Relaxed crystal structures

Sm2SiO5 (P21/c), relaxed in r2SCAN:
{"group": "P2_1/c", "cell": {"a": 9.186, "b": 7.135, "c": 6.8, "beta": 107.89}, "sites": [["Sm", "4e", 0.0254, 0.124, 0.2345], ["Sm", "4e", 0.3886, 0.1494, 0.0888], ["Si", "4e", 0.2979, 0.5854, 0.0423], ["O", "4e", 0.116, 0.6363, 0.9923], ["O", "4e", 0.1174, 0.1213, 0.9513], ["O", "4e", 0.2961, 0.0694, 0.3616], ["O", "4e", 0.3654, 0.0406, 0.7497], ["O", "4e", 0.406, 0.736, 0.5568]]}

LuScSiO5 (C2/c), relaxed in r2SCAN:
{"group": "C2/c", "cell": {"a": 13.992, "b": 6.528, "c": 10.033, "beta": 122.05}, "sites": [["Lu", "8f", 0.0376, 0.243, 0.4679], ["Sc", "8f", 0.1393, 0.1232, 0.8399], ["Si", "8f", 0.1854, 0.4088, 0.3072], ["O", "8f", 0.0193, 0.0994, 0.8938], ["O", "8f", 0.0878, 0.4915, 0.1364], ["O", "8f", 0.1258, 0.2047, 0.3296], ["O", "8f", 0.1992, 0.1447, 0.6847], ["O", "8f", 0.2054, 0.4222, 0.9386]]}

Tm2GeO5 (Pnma), relaxed in r2SCAN:
{"group": "Pnma", "cell": {"a": 10.088, "b": 3.628, "c": 10.91}, "sites": [["Tm", "4c", 0.1113, 0.25, 0.2206], ["Tm", "4c", 0.1361, 0.25, 0.555], ["Ge", "4c", 0.1746, 0.25, 0.879], ["O", "4c", 0.0061, 0.25, 0.8457], ["O", "4c", 0.2241, 0.25, 0.0381], ["O", "4c", 0.2564, 0.25, 0.7297], ["O", "4c", 0.2678, 0.25, 0.3813], ["O", "4c", 0.4925, 0.25, 0.1055]]}

LuScSiO5 (C2/c), relaxed in r2SCAN:
{"group": "C2/c", "cell": {"a": 13.78, "b": 6.586, "c": 10.239, "beta": 120.75}, "sites": [["Sc", "8f", 0.0472, 0.2505, 0.4932], ["Lu", "8f", 0.144, 0.1105, 0.8431], ["Si", "8f", 0.1769, 0.4012, 0.3089], ["O", "8f", 0.0105, 0.0953, 0.8939], ["O", "8f", 0.0815, 0.4666, 0.1356], ["O", "8f", 0.1249, 0.2152, 0.3586], ["O", "8f", 0.2066, 0.167, 0.6832], ["O", "8f", 0.2003, 0.4183, 0.9285]]}
